Relaxed surfaces of CdSnGeAsP (P1)

Miller indices refer to the conventional cell with roughly a = 3.9 Å, b = 5.1 Å, c = 6.6 Å, alpha = 112.5°, beta = 90.3°, gamma = 91.3°. A slab's termination, or an adsorbate's site, needn't be the most stable one. Unless it was free, the lattice is the bulk crystal's, which may come from another functional.

A (01-2) slab (5 As, 5 Cd, 5 Ge, 5 P and 5 Sn atoms), relaxed in r2SCAN+rVV10 with the first 7 atoms held:
25
Lattice="3.8866 0 0 0.2164 9.711 0 0 0 28.2764" pbc="T T F"
As 1.173 5.653 11.639
Ge 1.206 9.309 13.488
Sn 3.019 3.127 13.742
Cd 0.143 5.743 14.156
P 3.157 8.168 14.414
As 1.075 1.697 14.788
Ge 1.107 5.354 16.638
Ge 1.12 7.475 6.95
Sn 2.872 1.312 7.256
Cd 3.001 3.956 8.147
P 3.062 6.469 8.088
As 1.145 9.649 8.321
Ge 1.093 3.536 10.314
Sn 3.114 7.077 10.559
Cd 0.261 9.691 10.96
P 3.051 2.392 11.288
Sn 3.086 8.941 16.874
Cd 0.13 1.814 17.383
P 3.067 4.244 17.608
As 1.147 7.469 17.921
Ge 0.937 1.342 19.937
Sn 2.985 4.8 20.143
Cd 3.05 7.585 20.113
P 2.865 0.281 20.833
As 1.031 3.45 21.242

A (011) slab (5 As, 5 Cd, 5 Ge, 5 P and 5 Sn atoms), relaxed in r2SCAN+rVV10 with the first 8 atoms held:
25
Lattice="3.8866 0 0 -0.0788 9.6905 0 0 0 28.2516" pbc="T T F"
As 0.859 5.478 11.507
P 2.822 1.884 11.594
Sn 2.704 8.09 13.502
Ge 0.773 4.678 13.843
Cd 3.695 2.171 14.015
P 2.724 5.834 14.75
As 0.76 9.428 14.663
Sn 2.684 2.349 16.658
Sn 2.91 0.078 6.882
Ge 0.945 6.483 7.469
Cd 0.909 3.928 8.058
As 0.959 1.33 8.242
P 2.885 7.55 8.392
Sn 2.819 4.141 10.335
Ge 0.866 0.749 10.633
Cd 3.778 7.923 10.842
Ge 0.788 8.595 17.022
Cd 2.257 6.108 17.273
As 0.76 3.757 17.762
P 2.806 0.129 17.938
Cd 0.832 0.359 20.062
Ge 0.829 3.015 20.122
Sn 2.73 6.415 20.055
P 2.768 4.049 21.094
As 0.779 7.687 21.192

A (011) slab (7 As, 7 Cd, 7 Ge, 7 P and 7 Sn atoms), relaxed in r2SCAN+rVV10 with the first 8 atoms held:
35
Lattice="3.8866 0 0 -0.0788 9.6905 0 0 0 34.5634" pbc="T T F"
P 2.724 5.834 14.75
As 0.76 9.428 14.663
Sn 2.684 2.349 16.658
Ge 0.674 8.628 16.999
Cd 3.596 6.122 17.171
As 0.741 3.687 17.819
P 2.704 0.094 17.906
Sn 2.586 6.299 19.814
Sn 2.942 0.046 6.854
Ge 0.974 6.482 7.457
Cd 0.944 3.929 8.054
As 0.991 1.325 8.195
P 2.914 7.541 8.398
Sn 2.856 4.178 10.331
Ge 0.903 0.745 10.579
Cd -0.026 7.916 10.827
P 2.856 1.879 11.518
As 0.9 5.476 11.559
Sn 2.709 8.091 13.471
Ge 0.769 4.658 13.882
Cd 3.648 2.145 13.986
Ge 0.668 2.87 20.163
Cd 3.579 0.342 20.328
P 2.602 4.039 21.041
As 0.647 7.584 21.012
Sn 2.634 0.613 22.957
Ge 0.676 6.794 23.385
Cd 2.495 4.318 23.594
As 0.703 2.04 24.055
P 2.619 8.076 24.247
Ge 0.747 1.276 26.415
Sn 2.663 4.676 26.391
Cd 0.681 8.309 26.355
P 2.687 2.3 27.398
As 0.716 5.956 27.516

A (001) slab (6 As, 6 Cd, 6 Ge, 6 P and 6 Sn atoms), relaxed in r2SCAN+rVV10 with the first 16 atoms held:
30
Lattice="3.8866 0 0 -0.1968 10.1122 0 0 0 32.5259" pbc="T T F"
P 2.921 0.82 11.526
Ge 0.871 4.407 11.539
P 2.822 5.876 11.526
Ge 0.773 9.463 11.539
Cd 3.793 2.556 13.239
Cd 3.695 7.613 13.239
Sn 2.783 4.345 15.192
Sn 2.684 9.401 15.192
As 0.937 1.059 15.264
As 0.839 6.115 15.264
Ge 0.852 1.892 17.588
P 2.803 3.361 17.575
Ge 0.753 6.948 17.588
P 2.704 8.417 17.575
Cd 3.774 0.042 19.287
Cd 3.675 5.098 19.287
Cd 2.815 9.753 8.107
Sn 2.815 6.42 8.967
As 0.925 3.798 9.125
Sn 2.869 2.083 9.259
As 0.86 8.35 9.266
Sn 2.715 6.889 21.248
Sn 2.805 1.805 21.282
As 0.857 3.605 21.273
As 0.768 8.659 21.29
Ge 0.817 4.704 23.517
P 2.809 0.706 23.656
P 2.752 6.101 23.703
Ge 0.673 9.163 23.741
Cd 0.845 2.309 24.434

A (1-11) slab (5 As, 5 Cd, 5 Ge, 5 P and 5 Sn atoms), relaxed in r2SCAN+rVV10 with the first 8 atoms held:
25
Lattice="6.3178 0 0 1.9629 6.2613 0 0 0 27.7114" pbc="T T F"
P 4.738 2.909 11.396
Cd 6.651 4.652 11.507
Sn 3.489 6.221 13.2
Ge 4.723 2.294 13.747
As 6.07 6.163 13.695
P 0.751 2.105 14.401
Cd 2.663 3.848 14.512
Sn 5.819 5.417 16.204
Sn 3.101 1.535 6.923
As 5.738 1.524 7.524
Ge 6.304 3.717 8.415
Cd 4.104 5.487 8.356
P 2.369 3.538 8.451
Sn 5.475 0.8 10.085
As 1.745 0.695 10.673
Ge 2.406 3.076 10.801
Ge 0.673 1.498 16.724
As 2.072 5.332 16.763
P 3.03 1.335 17.275
Cd 4.805 3.198 17.656
Sn 1.909 4.738 19.384
Ge 3.066 0.584 19.548
Cd 6.931 2.279 19.745
As 4.47 4.509 20.02
P 5.231 0.569 20.459

A (110) slab (5 As, 5 Cd, 5 Ge, 5 P and 5 Sn atoms), relaxed in r2SCAN+rVV10 with the first 7 atoms held:
25
Lattice="6.4377 0 0 -1.963 6.2496 0 0 0 27.6115" pbc="T T F"
Ge 2.922 3.352 11.559
Cd -0.34 4.708 13.099
As 6.246 0.448 13.494
Sn 3.653 0.27 13.893
P 2.868 2.725 13.919
Ge 0.516 2.584 14.513
Cd 3.692 3.94 16.053
As 4.606 2.246 7.135
Sn 2.074 2.026 7.943
Cd 5.958 0.148 8.012
P 1.176 4.432 7.955
Ge -1.095 4.136 8.533
Cd 1.853 5.389 10.221
As 2.188 1.257 10.498
Sn 6.015 1.082 10.936
P 5.222 3.536 10.938
As 1.885 5.896 16.507
P 0.511 2.082 16.886
Sn -0.746 5.829 16.944
Ge 4.606 1.849 17.365
Cd 0.614 3.234 19.403
Sn 3.013 5.361 19.402
As -0.745 5.528 19.604
P 4.465 1.619 19.727
Ge 2.222 1.415 20.493

A (100) slab (4 As, 4 Cd, 4 Ge, 4 P and 4 Sn atoms), relaxed in r2SCAN+rVV10 with the first 10 atoms held:
20
Lattice="5.0571 0 0 2.543 6.049 0 0 0 28.0145" pbc="T T F"
Sn 1.671 1.877 11.076
P 5.744 4.26 11.104
Cd 7.464 5.962 12.029
Ge 4.238 4.251 13.01
As 3.403 1.927 13.053
Sn 1.595 1.833 14.961
P 5.669 4.216 14.989
Cd 7.388 5.918 15.915
As 3.328 1.883 16.939
Ge 4.162 4.207 16.896
P 5.683 4.5 7.168
Sn 1.319 2.107 7.374
Cd 7.403 5.874 8.412
As 3.391 2.037 9.03
Ge 4.376 4.333 9.113
P 5.566 4.19 18.838
Sn 1.621 1.833 18.99
Cd 4.606 0.033 19.947
Ge 3.726 3.981 20.301
As 3.166 1.864 21.192

A (10-1) slab (10 As, 10 Cd, 10 Ge, 10 P and 10 Sn atoms), relaxed in r2SCAN+rVV10 with the first 26 atoms held:
50
Lattice="5.0571 0 0 -0.1223 14.3049 0 0 0 30.8108" pbc="T T F"
As 3.403 6.409 12.11
As 0.814 13.562 12.11
Cd 4.921 4.162 12.344
Cd 2.331 11.315 12.344
P 3.201 2.23 12.491
P 0.612 9.383 12.491
Sn 4.185 0.215 13.762
Sn 1.595 7.367 13.762
Ge 1.695 3.259 14.097
Ge 4.162 10.412 14.097
As 0.86 1.331 15.396
As 3.328 8.483 15.396
Cd 4.845 6.236 15.63
Cd 2.255 13.388 15.63
P 3.126 4.304 15.778
P 0.536 11.457 15.778
Sn 4.109 2.289 17.048
Sn 1.52 9.441 17.048
Ge 1.619 5.333 17.383
Ge 4.086 12.485 17.383
As 0.785 3.405 18.682
As 3.252 10.557 18.682
Cd 2.302 1.157 18.916
Cd 4.769 8.31 18.916
P 3.05 6.378 19.064
P 0.46 13.531 19.064
Sn 0.98 4.057 7.188
Ge 4.427 6.39 7.47
Ge 1.15 13.72 8.115
As 0.61 11.36 8.394
As 3.289 4.39 8.586
Cd 4.86 1.953 8.782
P 0.709 7.372 9.283
P 3.172 0.066 9.363
Cd 2.215 9.614 9.593
Sn 4.234 12.34 10.411
Sn 1.652 5.324 10.487
Ge 1.692 1.249 10.837
Ge 4.239 8.327 10.803
Sn 4.09 4.441 20.419
Sn 1.566 11.726 20.483
Ge 4.296 0.383 20.663
Ge 1.608 7.394 20.687
Cd 4.847 9.815 21.441
Cd 1.986 2.935 21.505
As 0.751 5.562 22.169
As 2.593 13.462 22.212
P 0.978 0.761 22.291
P 2.815 8.624 22.329
Sn 3.43 6.391 23.415

A (1-22) slab (12 As, 12 Cd, 12 Ge, 12 P and 12 Sn atoms), relaxed in r2SCAN+rVV10 with the first 22 atoms held:
60
Lattice="6.5618 0 0 2.9217 18.0171 0 0 0 26.4446" pbc="T T F"
Sn 5.23 8.378 11.212
Sn 3.41 17.386 11.212
Cd 2.719 8.013 12.475
Cd 7.46 17.021 12.475
P 2.303 0.271 12.805
P 7.045 9.279 12.805
As 5.877 2.548 12.862
As 4.057 11.557 12.862
Ge 1.782 2.652 12.954
Ge 6.523 11.661 12.954
Sn 5.16 5.052 13.222
Sn 3.34 14.061 13.222
Cd 2.649 4.688 14.485
Cd 7.39 13.696 14.485
P 6.975 5.954 14.815
P 5.155 14.962 14.815
As 3.987 8.232 14.872
As 8.729 17.24 14.872
Ge 6.453 8.335 14.964
Ge 4.633 17.344 14.964
Sn 5.09 1.727 15.233
Sn 3.27 10.736 15.233
Sn 5.437 14.288 7.127
Cd 3.03 15.404 8.238
Cd 4.457 7.013 8.617
As 1.201 0.146 8.713
P 1.955 6.723 8.687
As 5.933 9.317 8.708
P 7.01 15.665 8.794
Sn 0.496 2.738 9.025
Sn 5.138 11.968 9.023
Ge 1.656 8.933 9.434
Ge 6.392 17.86 9.492
Cd 4.574 2.261 10.404
Cd 2.757 11.405 10.357
P 2.292 3.487 10.763
As 5.925 5.845 10.786
P 6.996 12.487 10.778
Ge 1.85 5.893 10.933
As 4.135 14.847 10.866
Ge 6.623 14.868 11.024
Cd 2.582 1.491 16.497
Cd 7.429 10.544 16.645
P 5.212 11.829 16.675
P 6.853 2.798 16.872
As 3.743 4.933 16.974
Ge 6.236 5.186 17.013
As 8.765 13.684 16.976
Ge 4.666 14.189 17.043
Sn 3.073 7.478 17.31
Sn 8.056 16.29 17.377
Cd 6.841 7.836 17.879
Cd 5.377 16.874 18.056
Ge 4.029 10.79 18.315
Ge 6.024 1.578 18.778
As 1.997 11.99 18.797
Sn 2.315 3.628 18.931
P 4.664 8.689 18.978
P 3.11 17.392 19
As 3.628 1.286 19.08

A (112) slab (6 As, 6 Cd, 6 Ge, 6 P and 6 Sn atoms), relaxed in r2SCAN+rVV10 with the first 10 atoms held:
30
Lattice="6.4377 0 0 2.8486 9.7736 0 0 0 24.3706" pbc="T T F"
P 3.311 5.462 10.968
As 4.283 1.507 11.143
Sn 1.69 1.124 11.352
Ge 7.396 4.991 11.356
Cd 6.54 7.537 11.513
P 0.905 3.064 12.857
As 4.726 8.883 13.032
Ge 4.99 2.593 13.245
Sn 8.57 8.5 13.241
Cd 4.134 5.139 13.402
Sn 6.33 5.988 7.237
As 2.372 7.135 7.222
P 8.144 9.387 7.181
Ge 6.012 9.584 7.986
Cd 1.802 2.029 8.447
As 6.716 4.066 9.11
P 5.52 7.645 9.123
Sn 4.127 3.552 9.386
Ge 3.199 7.381 9.547
Cd 5.923 0.065 9.72
P 4.934 0.691 14.788
Ge 2.573 0.286 15.082
Sn 6.363 6.011 15.099
As 2.567 6.498 15.058
Cd 1.058 2.493 15.545
P 5.696 8.167 16.486
Sn 3.598 4.463 16.965
Cd 8.124 8.893 17.008
As 6.24 4.252 17.058
Ge 3.656 7.232 17.342

A (11-1) slab (5 As, 5 Cd, 5 Ge, 5 P and 5 Sn atoms), relaxed in r2SCAN+rVV10 with the first 7 atoms held:
25
Lattice="6.4377 0 0 2.0689 6.2271 0 0 0 27.5424" pbc="T T F"
Cd 1.623 1.459 11.457
P 4.831 0.103 13.12
Ge 2.479 0.261 13.71
As 3.841 4.124 13.827
Sn 7.685 4.157 14.262
Cd 5.655 2.185 14.422
P 2.425 0.829 16.085
P 5.195 5.036 7.188
As 2.131 2.77 7.269
Sn 6.084 2.801 8.205
Ge 3.213 4.641 8.155
Cd 3.909 0.919 8.395
P 2.763 5.6 10.232
Ge 6.842 5.811 10.728
As 6.269 3.392 10.802
Sn 3.684 3.371 11.282
Ge 6.544 1.009 16.713
Cd 3.626 2.958 16.822
As 7.928 4.872 16.829
Sn 5.369 5.081 17.512
P 6.561 1.553 19.055
Ge 4.176 1.73 19.22
Cd 1.719 3.611 19.511
As 5.614 5.767 20.058
Sn 2.946 5.891 20.748

A (1-12) slab (6 As, 6 Cd, 6 Ge, 6 P and 6 Sn atoms), relaxed in r2SCAN+rVV10 with the first 14 atoms held:
30
Lattice="6.3178 0 0 -0.3675 7.6776 0 0 0 29.3618" pbc="T T F"
P 4.738 0.365 11.585
Sn 1.158 4.622 12.091
Cd 0.333 1.925 12.37
As 3.74 4.375 12.524
Ge 4.355 6.556 13.508
P 0.383 6.126 14.036
Sn 3.489 2.707 14.541
Cd 2.663 0.009 14.82
As 6.07 2.459 14.975
Ge 0.368 4.64 15.958
P 2.714 4.211 16.486
Sn 5.819 0.791 16.992
Cd 4.626 5.771 17.271
As 2.083 0.544 17.425
Sn 2.703 0.208 7.58
As 5.422 0.558 7.554
P 2.13 2.182 9.175
Ge 6.047 2.226 9.189
Sn 5.176 6.53 9.574
Cd 4.011 3.924 9.842
As 1.471 6.262 9.957
Ge 2.372 0.721 11.113
Ge 2.689 2.744 18.439
P 5.066 2.34 18.792
Cd 0.23 4.315 19.209
Sn 1.592 6.65 19.613
As 4.15 6.143 19.975
Ge 5.117 0.786 20.614
Cd 2.792 1.771 21.326
P 0.852 0.265 21.572

A (10-2) slab (6 As, 6 Cd, 6 Ge, 6 P and 6 Sn atoms), relaxed in r2SCAN+rVV10 with the first 12 atoms held:
30
Lattice="5.0571 0 0 2.3917 9.7941 0 0 0 28.2499" pbc="T T F"
As 3.479 5.115 11.461
Ge 4.238 9.552 11.99
Cd 4.996 3.077 12.435
Sn 1.671 6.572 12.696
P 3.277 1.306 13.222
As 3.403 8.171 13.86
Ge 1.77 2.814 14.389
Cd 4.921 6.133 14.835
Sn 6.652 9.628 15.096
P 3.201 4.363 15.622
As 0.936 1.433 16.26
Ge 1.695 5.87 16.789
Ge 4.385 3.448 7.151
Sn 0.885 1.081 7.489
P 5.739 5.142 8.342
As 3.127 1.935 8.829
Cd 2.622 8.324 8.818
Ge 4.32 6.509 9.625
Sn 1.647 3.685 10.179
Cd 5.068 0.941 10.44
P 5.772 8.044 10.801
Cd 4.849 9.037 17.18
Sn 4.267 3.031 17.563
P 3.149 7.279 17.985
As 6.011 4.582 18.793
Cd 2.161 1.963 19.045
Ge 6.878 8.962 19.016
Sn 4.029 6.029 20.098
P 1.121 0.122 20.412
As 5.222 8.388 20.817

A (-111) slab (12 As, 12 Cd, 12 Ge, 12 P and 12 Sn atoms), relaxed in r2SCAN+rVV10 with the first 26 atoms held:
60
Lattice="7.6069 0 0 -0.5083 12.6253 0 0 0 29.2316" pbc="T T F"
Sn 5.876 5.033 12.141
Sn 5.622 11.345 12.141
Cd 3.706 1.78 12.345
Cd 3.452 8.093 12.345
As 6.335 2.467 12.49
As 6.081 8.78 12.49
Ge 1.979 5.973 13.105
Ge 1.725 12.286 13.105
P 2.475 3.645 13.655
P 2.221 9.958 13.655
Sn 0.245 2.78 14.616
Sn -0.01 9.093 14.616
Cd 5.427 5.84 14.82
Cd 5.173 12.153 14.82
As 0.704 0.214 14.965
As 0.45 6.527 14.965
Ge 3.955 3.72 15.581
Ge 3.701 10.033 15.581
P 4.451 1.392 16.13
P 4.196 7.705 16.13
Sn 2.22 0.527 17.091
Sn 1.966 6.84 17.091
Cd 7.403 3.588 17.296
Cd 7.149 9.9 17.296
As 2.426 4.274 17.44
As 2.172 10.587 17.44
As 2.246 12.549 7.1
As 2.468 7.512 7.442
Sn 3.116 10.05 7.387
Ge 5.959 3.939 7.865
Cd -0.181 12.297 8.022
Cd 0.299 5.901 8.138
Ge 5.708 10.223 8.141
P 6.388 1.688 8.704
P 6.203 7.977 8.75
Sn 3.954 0.885 9.4
Sn 3.916 7.225 9.631
As 4.473 4.657 9.82
Cd 1.895 3.853 10.036
As 4.184 11.036 9.997
Cd 1.744 10.029 10.365
Ge 0.178 1.868 10.596
Ge -0.041 8.167 10.671
P 0.521 5.879 11.217
P 0.263 12.181 11.164
Ge 5.836 1.574 18.039
Ge 5.672 7.803 18.034
P 6.024 5.457 18.471
P 5.712 11.869 18.468
Cd 0.892 8.033 19.458
Cd 1.802 1.471 19.705
Sn 3.794 4.766 19.767
Sn 3.599 10.959 19.766
As 4.407 2.121 19.982
Ge 0.058 5.442 20.162
Ge -0.285 11.751 20.156
As 4.924 8.591 20.266
P 6.985 9.529 20.913
P 0.612 3.366 21.054
Sn 6.57 1.465 21.424

A (101) slab (10 As, 10 Cd, 10 Ge, 10 P and 10 Sn atoms), relaxed in r2SCAN+rVV10 with the first 24 atoms held:
50
Lattice="7.6269 0 0 3.2336 9.5833 0 0 0 30.6423" pbc="T T F"
P 8.927 4.173 11.747
P 10.543 8.965 11.747
As 5.201 2.564 12.137
As 6.818 7.355 12.137
Ge 6.814 1.139 13.35
Cd 1.638 2.245 13.443
Ge 8.43 5.931 13.35
Cd 3.255 7.036 13.443
Sn 4.732 4.63 13.695
Sn 6.349 9.422 13.695
P 5.319 0.133 15
P 6.936 4.925 15
As 3.211 3.315 15.389
As 4.827 8.107 15.389
Ge 4.823 1.891 16.603
Ge 6.44 6.682 16.603
Cd 7.275 2.996 16.695
Cd 8.891 7.788 16.695
Sn 1.125 0.59 16.947
Sn 2.742 5.382 16.947
P 3.329 0.885 18.252
P 4.945 5.676 18.252
As 8.847 4.067 18.642
As 10.464 8.858 18.642
Sn 10.201 8.443 7.638
As 7.996 2.163 8.645
P 2.566 3.057 8.602
P 4.917 8.185 8.611
As 8.809 6.437 8.81
Ge 2.721 4.93 10.018
Ge 1.159 0.284 10.103
Cd 3.722 1.4 10.14
Cd 5.165 6.164 10.112
Sn 6.805 3.828 10.378
Sn 8.395 8.561 10.361
Ge 4.497 7.472 19.796
Ge 2.78 2.582 19.883
Cd 7.058 8.568 19.904
Cd 5.305 3.846 20.142
Sn 8.332 6.115 20.197
Sn 6.587 1.261 20.27
P 1.24 1.602 21.445
P 2.954 6.582 21.36
As 4.97 0.135 22.129
As 6.959 4.881 22.137
Cd 3.086 4.284 22.498
Cd 5.297 8.992 22.479
Ge 9.971 8.177 23.075
Ge 8.473 3.102 23.282
Sn 7.318 7.207 23.525

A (010) slab (3 As, 3 Cd, 3 Ge, 3 P and 3 Sn atoms), relaxed in r2SCAN+rVV10 with the first 5 atoms held:
15
Lattice="3.8866 0 0 0.0196 6.5506 0 0 0 27.3298" pbc="T T F"
Ge 0.891 4.225 11.859
Sn 2.802 0.829 13.204
P 2.842 4.802 13.21
As 0.859 1.442 14.866
Cd 3.714 3.887 15.471
Ge 0.947 1.422 7.95
Sn 2.939 5.262 8.266
P 2.885 2.679 8.722
As 0.991 5.919 10.028
Cd 0.165 1.844 10.886
Ge 0.908 6.161 16.447
P 2.831 0.255 17.883
Sn 2.856 2.849 18.02
Cd 0.916 5.544 19.372
As 0.921 3.004 19.807

A (120) slab (6 As, 6 Cd, 6 Ge, 6 P and 6 Sn atoms), relaxed in r2SCAN+rVV10 with the first 10 atoms held:
30
Lattice="6.5506 0 0 1.9176 9.1569 0 0 0 24.8812" pbc="T T F"
Ge 4.24 6.986 11.153
Sn 1.092 4.61 11.308
P 3.67 4.631 11.328
Cd 4.593 0.887 11.738
As 0.485 2.089 11.747
Ge 2.311 1.173 13.135
P 3.658 7.974 13.31
Sn 7.631 7.954 13.29
Cd 4.582 4.231 13.719
As 7.024 5.432 13.728
As 2.615 4.273 7.44
Sn 3.245 6.86 7.364
P 5.834 6.969 7.501
Ge 6.869 9.098 7.634
Cd 6.706 4.526 8.372
Ge 4.266 3.646 9.127
Sn 1.125 1.413 9.191
P 3.76 1.305 9.348
As 2.546 7.957 9.685
Cd 6.584 7.186 10.033
Ge 2.281 4.48 14.998
P 1.763 2.149 15.306
Sn 5.729 2.12 15.398
Cd 4.628 7.745 15.77
As 7.153 8.696 15.812
Sn 5.861 5.27 16.927
P 1.863 5.383 17.19
Ge 2.404 7.726 17.255
Cd 3.058 2.986 17.522
As 5.608 2.903 17.987
